Relaxed structures from a DFT study of one CO2 molecule in amorphous SiO2 with one OH group to six Si (modelled as Si36O75H6)

They can include metastable forms, forms that only their symmetry keeps from distorting, and reference structures, such as a clean host or a free molecule. Many lattices were held, and may come from another functional. Learned potentials proposed many of the starting structures, and made any amorphous part.

A cell of the film with one added CO2 (1 C, 6 H, 77 O and 36 Si atoms), relaxed in r2SCAN+rVV10:
120
Lattice="11.9688 -0.2539 -0.1469 -0.2523 11.9555 0.0988 -0.1467 0.0987 11.6706" pbc="T T T"
O 3.492 1.044 -0.004
Si 11.273 1.622 -0.026
O 1.592 4.523 0.038
Si 9.538 9.115 -0.009
O 7.806 3.165 0.1
O 4.019 5.608 0.054
O 10.915 9.98 0.06
O 5.199 3.31 0.278
Si 8.099 4.768 0.316
O 4.481 10.693 0.269
O 0.886 1.661 0.428
Si 0.017 4.648 0.392
O 6.652 5.475 0.559
H 3.91 7.28 0.794
Si 5.191 4.815 0.856
O 4.044 8.225 0.987
O 10.542 1.173 1.336
O 9.033 8.773 1.487
O 9.085 5.109 1.561
O 11.637 4.3 1.832
O 4.836 4.838 2.4
O 5.897 9.754 2.422
H 5.923 0.188 2.453
Si 10.918 0.243 2.618
O 5.519 1.058 2.578
Si 10.216 4.604 2.586
O 0.162 11.773 2.697
O 9.598 11.006 2.754
O 2.953 0.411 2.906
C 5.778 8.682 2.879
Si 9.403 9.415 2.935
O 9.572 3.313 3.327
O 5.678 7.62 3.35
O 10.739 8.735 3.542
Si 4.231 1.194 3.552
H 10.778 7.768 3.593
Si 1.468 11.503 3.595
O 3.938 2.768 3.784
O 10.645 5.667 3.76
O 1.85 9.912 3.8
Si 4.652 4.236 3.881
O 8.143 9.24 3.941
O 10.83 1.147 3.978
O 6.123 4.151 4.528
Si 10.234 2.52 4.576
O 3.686 5.281 4.641
O 4.193 9.757 4.937
O 1.377 0.132 4.97
O 4.497 0.482 5.002
O 1.135 5.665 4.973
Si 11.546 5.169 5.052
Si 2.657 9.27 5.074
O 6.441 11.038 5.069
O 11.33 3.554 5.198
Si 7.752 10.113 5.246
O 2.667 7.68 5.322
H 6.311 3.922 5.449
Si 2.6 6.063 5.516
Si 4.915 11.051 5.589
O 9.002 11.062 5.612
H 9.115 0.033 5.748
O 9.159 2.196 5.771
O 11.062 6.05 6.318
O 7.42 9.049 6.415
O 2.024 10.022 6.401
Si 1.058 11.345 6.487
O 11.539 10.584 6.657
Si 8.691 2.971 7.141
O 7.103 3.322 7.098
O 2.83 5.554 7.057
O 8.587 6.789 7.145
O 4.747 10.898 7.192
O 9.473 4.342 7.308
Si 9.896 5.879 7.426
O 1.806 0.448 7.496
O 1.922 3.122 7.537
O 4.537 3.534 7.572
Si 8.274 8.319 7.559
H 1.775 8.995 7.724
O 5.936 1.205 7.839
O 9.719 9.019 7.751
Si 3.083 4.196 7.916
Si 10.588 10.347 7.931
O 11.617 1.633 7.999
Si 5.894 2.799 8.059
Si 1.273 1.801 8.206
O 9.615 11.611 8.233
O 9.033 2.06 8.435
O 1.445 8.347 8.372
Si 5.252 11.707 8.486
Si 10.281 1.081 8.761
O 10.468 6.222 8.891
O 7.423 8.404 8.923
O 11.561 10.274 9.209
O 6.479 10.895 9.159
O 4.37 -0.004 9.518
O 3.038 4.469 9.514
O 6.19 3.13 9.605
O 1.738 1.737 9.733
Si 1.912 8.271 9.899
Si 6.982 9.574 9.953
O 3.329 9.03 10.154
O 10.566 0.923 10.349
O 2.002 6.72 10.272
Si 10.018 6.361 10.432
O 8.682 5.464 10.672
Si 2.583 5.344 10.793
O 9.695 7.879 10.817
O 0.805 8.862 10.934
O 5.831 8.941 10.883
O 8.25 10.026 10.853
Si 0.071 10.29 10.871
Si 4.588 0.268 11.119
Si 1.82 1.018 11.169
Si 6.259 2.677 11.163
O 1.164 11.414 11.227
O 5.994 1.084 11.297
O 10.966 3.287 11.255
O 11.253 5.876 11.347
Si 4.333 9.256 11.415
